Relaxed surfaces of Ga2Si2O7 (C2/c)

Miller indices refer to the conventional cell with roughly a = 6.9 Å, b = 7.9 Å, c = 9.7 Å, beta = 112.0°. A slab's termination, or an adsorbate's site, needn't be the most stable one. Unless it was free, the lattice is the bulk crystal's, which may come from another functional.

A (11-1) slab (12 Ga, 42 O and 12 Si atoms), relaxed in r2SCAN:
66
Lattice="5.2675 0 0 -2.1658 9.1573 0 0 0 28.1576" pbc="T T F"
O 2.748 1.059 7.085
O 1.814 5.501 7.084
O -0.565 3.122 7.258
O -1.695 7.721 7.264
Ga 0.93 4.067 7.838
Ga -0.224 8.703 7.751
Si 3.605 2.143 7.962
Si 2.474 6.716 7.95
O 1.176 7.63 8.558
O 2.391 3.019 8.803
O 4.451 1.289 9.051
O 3.237 6.015 9.216
O 0.417 4.713 9.448
O 1.559 0.097 9.553
Si -0.843 5.426 10.117
Si 0.156 0.712 10.188
Ga 0.754 8.188 10.478
Ga 2.147 3.214 10.767
O 2.44 8.713 10.939
O -0.24 6.67 11.005
O 0.611 2.014 11.093
O 3.75 4.274 11.082
O 3.208 2.013 11.925
O 1.146 4.231 12.065
Ga -0.474 3.135 12.244
O -0.115 8.839 12.187
O 2.616 6.433 12.492
Ga -1.052 7.262 12.702
Si 2.733 0.903 13.056
Si 1.609 5.389 13.146
O 0.238 6.152 13.65
O 4.084 0.318 13.733
O -0.691 3.377 14.034
O 1.741 1.558 14.123
O 2.234 4.617 14.424
O -1.353 7.94 14.508
Si 2.544 8.702 15.012
Si 3.585 4.031 15.102
Ga -0.064 6.83 15.455
O 1.536 7.659 15.665
Ga 1.524 1.8 15.913
O -1.001 5.253 15.971
O -0.096 0.703 16.092
O 3.11 2.922 16.233
O 2.568 0.66 17.076
O 0.439 2.92 17.065
O 1.712 5.379 17.219
O -0.875 7.422 17.153
Ga 4.171 1.72 17.391
Ga 3.399 5.904 17.68
Si 0.895 4.222 17.969
Si -0.272 8.666 18.04
O -0.508 4.838 18.605
O 0.634 0.221 18.71
O 0.915 8.077 18.941
O 1.867 3.646 19.107
O 3.927 1.915 19.354
O 2.976 6.462 19.599
Si 2.713 2.792 20.196
Si 1.679 7.376 20.207
Ga 0.12 0.867 20.32
Ga -0.891 5.389 20.407
O 1.616 1.812 20.899
O 0.58 6.371 20.894
O 3.57 3.876 21.073
O 2.338 8.591 21.074
